Relaxed point defects in IrRu3Te8 (R-3)

Each is one defect in a periodic cell, named by the atoms that it adds and removes. Nearby atoms may have rearranged, and its site needn't be the most stable one. Unless it was free, the lattice is the bulk crystal's, which may come from another functional.

One interstitial H atom (HIr3Ru9Te24), relaxed in r2SCAN with the lattice free:
37
Lattice="4.5724 7.8755 -0.0149 4.5719 -7.8753 0.0138 0.0008 -15.7306 -11.1607" pbc="T T T"
Te 4.596 -18.334 -10.748
Te 6.863 -15.748 -9.805
Te 1.129 -13.689 -9.797
Te 5.8 -9.789 -9.806
Te 6.906 -13.02 -8.861
Te 3.399 -11.109 -8.868
Te 3.472 -15.085 -8.842
Te 4.609 -18.335 -7.869
Ir 4.582 -13.069 -7.483
Ru 6.89 -9.152 -7.458
Ru 2.316 -9.136 -7.504
Ru 4.598 -5.213 -7.477
Te 4.603 -7.833 -7.046
Te 1.212 -7.129 -6.163
Te 5.706 -11.081 -6.067
Te 6.871 -5.218 -6.075
Te 3.496 -4.608 -5.154
Te 2.335 -10.225 -5.069
Te 8.004 -8.491 -5.141
H 2.311 -8.286 -4.357
Te 4.691 -7.841 -4.153
Ru 2.321 -6.59 -3.762
Ru 4.635 -10.477 -3.727
Ru 6.916 -6.524 -3.746
Ir 4.579 -2.606 -3.74
Te 4.611 2.653 -3.337
Te 5.799 -4.553 -2.368
Te 2.297 -2.641 -2.341
Te 5.649 -0.595 -2.3
Te 3.407 -5.897 -1.414
Te 8.064 -1.978 -1.421
Te 2.336 0.087 -1.405
Te 4.603 2.655 -0.45
Ir 4.596 -7.842 -0.015
Ru 2.316 -3.914 -0.023
Ru 6.882 -3.907 -0.029
Ru 4.588 0.032 0
